Relaxed structures: Mg3CTe

One point defect at a time was put into Mg3CTe: C vacancy; H interstitial. The perfect cell has 35 atoms. Its lattice was held, and the atoms relaxed.

A neutral C vacancy in Mg3CTe (Pm-3m), 35-atom cell, relaxed in PBEsol (VASP):
{"group": "R-3", "cell": {"a": 16.687, "c": 7.725}, "sites": [["C", "18f", 0.0476, 0.2397, 0.6628], ["Mg", "9d", 0, 0.5, 0.5], ["Mg", "18f", 0.0235, 0.1193, 0.8211], ["Mg", "18f", 0.0246, 0.62, 0.8349], ["Mg", "18f", 0.0723, 0.8564, 0.5001], ["Te", "3b", 0, 0, 0.5], ["Te", "18f", 0.0464, 0.233, 0.1619]]}

A neutral H interstitial in Mg3CTe (Pm-3m), 35-atom cell, relaxed in PBEsol (VASP):
36
Lattice="-4.4598 4.4598 -4.4598 4.4598 0 -8.9196 -8.9196 -4.4598 0" pbc="T T T"
Mg -4.463 0.049 -11.166
Te -2.219 2.261 -11.18
Mg -8.81 -0.138 -11.021
Mg -4.343 -2.113 -9.037
Mg 2.09 -0.131 -9.034
Mg -0.08 -2.246 -8.933
C -8.912 -0.03 -8.863
Mg -6.678 -0.019 -8.867
C -0.073 -0.011 -8.925
C -4.462 0.053 -8.933
Mg -2.257 0.07 -8.917
Mg 0.015 2.206 -8.857
Mg -4.494 2.253 -8.921
Mg -2.235 4.443 -8.934
H -5.107 -3.832 -8.274
Te -6.647 -2.293 -6.731
Te -2.28 -2.268 -6.721
Mg -8.936 -0.01 -6.671
Mg -4.466 -0.02 -6.694
Mg -0.013 -0.025 -6.699
Te -6.706 2.228 -6.687
Te -2.305 2.276 -6.632
Mg -4.467 -2.259 -4.47
Mg -8.925 -2.24 -4.477
C -8.92 -0.013 -4.462
Mg -6.706 -0.021 -4.485
C -4.484 -0.036 -4.465
Mg -2.258 -0.005 -4.464
C -0.024 0 -4.488
Mg -4.505 2.168 -4.459
C -4.461 4.432 -4.474
Mg -11.124 -0.018 -4.447
Mg -0.021 0.003 -2.282
Te -6.716 -2.252 -2.244
Mg -4.539 -0.011 -2.245
Te -2.219 2.194 -2.206
